Relaxed surfaces of PdO9Bi10Br10 (P-4)

Miller indices refer to the conventional cell with roughly a = 8.9 Å, c = 8.2 Å. A slab's termination, or an adsorbate's site, needn't be the most stable one. Unless it was free, the lattice is the bulk crystal's, which may come from another functional.

A (001) slab (20 Bi, 20 Br, 18 O and 2 Pd atoms), relaxed in r2SCAN+rVV10 with the first 20 atoms held:
60
Lattice="8.9595 0 0 0 8.9595 0 0 0 28.1799" pbc="T T F"
Bi 4.48 0 11.268
Bi 6.284 3.546 11.256
Bi 2.675 5.414 11.256
Bi 1.158 1.892 11.492
Bi 7.801 7.068 11.492
Br 7.143 0.885 12.824
Br 0 4.48 12.807
Br 1.816 8.074 12.824
Br 3.655 2.697 12.896
Br 5.304 6.262 12.896
Br 6.262 3.655 15.284
Br 2.697 5.304 15.284
Br 4.48 0 15.372
Br 0.885 1.816 15.356
Br 8.074 7.143 15.356
Bi 7.068 1.158 16.688
Bi 1.892 7.801 16.688
Bi 3.546 2.675 16.924
Bi 0 4.48 16.911
Bi 5.414 6.284 16.924
Br 6.257 3.653 7.177
Br 2.703 5.306 7.177
Br 4.48 0 7.265
Br 0.87 1.828 7.281
Br 8.09 7.131 7.281
Bi 7.071 1.174 8.636
Bi 1.889 7.786 8.636
Bi 0 4.48 8.849
Bi 3.541 2.676 8.87
Bi 5.419 6.284 8.87
O 5.405 1.806 10.037
O 7.956 2.809 9.982
O 1.003 6.15 9.982
O 3.554 7.154 10.037
Pd 0 0 10.058
O 2.807 1.001 10.141
O 1.804 3.554 10.086
O 4.48 4.48 10.061
O 7.155 5.406 10.086
O 6.153 7.958 10.141
O 7.958 2.807 18.039
O 1.001 6.153 18.039
Pd 0 0 18.122
O 5.406 1.804 18.094
O 1.806 3.554 18.143
O 4.48 4.48 18.119
O 7.154 5.405 18.143
O 3.554 7.155 18.094
O 2.809 1.003 18.198
O 6.15 7.956 18.198
Bi 4.48 0 19.331
Bi 6.284 3.541 19.31
Bi 2.676 5.419 19.31
Bi 1.174 1.889 19.543
Bi 7.786 7.071 19.543
Br 7.131 0.87 20.899
Br 0 4.48 20.915
Br 1.828 8.09 20.899
Br 3.653 2.703 21.003
Br 5.306 6.257 21.003
